Relaxed crystal structures

Ba3Ce4O9 (R3), relaxed in r2SCAN:
{"group": "R3", "cell": {"a": 6.3, "c": 26.499}, "sites": [["Ba", "3a", 0, 0, 0.004], ["Ba", "3a", 0, 0, 0.4083], ["Ba", "3a", 0, 0, 0.5766], ["Ce", "3a", 0, 0, 0.1474], ["Ce", "3a", 0, 0, 0.2738], ["Ce", "3a", 0, 0, 0.7097], ["Ce", "3a", 0, 0, 0.8375], ["O", "9b", 0.5843, -0.0029, 0.9922], ["O", "9b", 0.7516, 0.6595, 0.0989], ["O", "9b", 0.754, 0.6844, 0.2137]]}

CeLuO3 (Pnma), relaxed in r2SCAN:
{"group": "Pbnm", "cell": {"a": 5.77, "b": 5.998, "c": 8.323}, "sites": [["Ce", "4c", 0.9857, 0.0515, 0.25], ["Lu", "4b", 0, 0.5, 0], ["O", "4c", 0.1259, 0.4445, 0.25], ["O", "8d", 0.6905, 0.3066, 0.0655]]}

LaLuO3 (Pnma), no spin, relaxed in r2SCAN:
{"group": "Pbnm", "cell": {"a": 5.818, "b": 6.009, "c": 8.372}, "sites": [["La", "4c", 0.9856, 0.049, 0.25], ["Lu", "4b", 0, 0.5, 0], ["O", "4c", 0.12, 0.4497, 0.25], ["O", "8d", 0.6947, 0.3037, 0.0636]]}

Ce2EuO4 (Fd-3m), relaxed in r2SCAN:
{"group": "Fd-3m", "origin": 2, "cell": {"a": 10.129}, "sites": [["Eu", "8a", 0.125, 0.125, 0.125], ["Ce", "16d", 0.5, 0.5, 0.5], ["O", "32e", 0.2628, 0.2628, 0.2628]]}

BaLa2O4 (Fd-3m), no spin, relaxed in r2SCAN:
{"group": "Fd-3m", "origin": 2, "cell": {"a": 10.493}, "sites": [["Ba", "8a", 0.125, 0.125, 0.125], ["La", "16d", 0.5, 0.5, 0.5], ["O", "32e", 0.2679, 0.2679, 0.2679]]}

Ba2Ce2O5 (Ima2), relaxed in r2SCAN:
{"group": "Ima2", "cell": {"a": 17.071, "b": 6.583, "c": 6.414}, "sites": [["Ba", "8c", 0.1099, 0.0222, 0.492], ["Ce", "4a", 0, 0, 0.0073], ["Ce", "4b", 0.25, 0.9428, 0.9744], ["O", "8c", 0.9793, 0.2573, 0.2536], ["O", "8c", 0.1376, 0.0884, 0.0564], ["O", "4b", 0.25, 0.8726, 0.6233]]}
